Relaxed surfaces of Cu2CdSnSe4 (I-42m)

Miller indices refer to the conventional cell with roughly a = 5.8 Å, c = 11.4 Å. A slab's termination, or an adsorbate's site, needn't be the most stable one. Unless it was free, the lattice is the bulk crystal's, which may come from another functional.

A (001) slab with H added as an adsorbate (2 Cd, 4 Cu, 1 H, 8 Se and 2 Sn atoms), relaxed in RPBE with the first 11 atoms held:
17
Lattice="5.9964 0 0 0 5.9964 0 0 0 26.1368" pbc="T T F"
Cu 0 2.998 7.115
Se 1.541 1.327 7.217
Se 4.455 4.669 7.217
Cd 2.998 2.998 8.833
Sn 0 0 8.896
Se 4.529 1.468 10.53
Se 1.468 4.529 10.53
Cu 2.998 0 11.821
Cu 0 2.998 11.816
Se 1.53 1.531 13.107
Se 4.466 4.466 13.107
Sn 3.281 2.699 14.791
Cd 0.161 5.854 14.827
Se 1.722 4.209 16.322
Cu 3.432 5.675 16.726
Se 5.218 1.033 17.214
H 5.918 0.068 18.114

A (001) slab with H added as an adsorbate (2 Cd, 4 Cu, 1 H, 8 Se and 2 Sn atoms), relaxed in RPBE with the first 11 atoms held:
17
Lattice="5.9964 0 0 0 5.9964 0 0 0 26.1368" pbc="T T F"
Cu 0 2.998 7.115
Se 1.541 1.327 7.217
Se 4.455 4.669 7.217
Cd 2.998 2.998 8.833
Sn 0 0 8.896
Se 4.529 1.468 10.53
Se 1.468 4.529 10.53
Cu 2.998 0 11.821
Cu 0 2.998 11.816
Se 1.53 1.531 13.107
Se 4.466 4.466 13.107
Cd 0 0 14.594
Sn 2.998 2.998 14.98
Cu 2.998 0 16.712
Se 4.827 1.344 16.702
Se 1.17 4.652 16.702
H 0 0 17.09

A (001) slab (2 Cd, 4 Cu, 8 Se and 2 Sn atoms), relaxed in RPBE with the first 11 atoms held:
16
Lattice="5.9964 0 0 0 5.9964 0 0 0 26.1368" pbc="T T F"
Cu 0 2.998 7.115
Se 1.541 1.327 7.217
Se 4.455 4.669 7.217
Cd 2.998 2.998 8.833
Sn 0 0 8.896
Se 4.529 1.468 10.53
Se 1.468 4.529 10.53
Cu 2.998 0 11.821
Cu 0 2.998 11.816
Se 1.53 1.531 13.107
Se 4.466 4.466 13.107
Sn 3.001 2.994 14.742
Cd 0.004 5.993 14.803
Se 4.537 1.666 16.42
Se 1.455 4.318 16.421
Cu 2.994 5.992 16.518
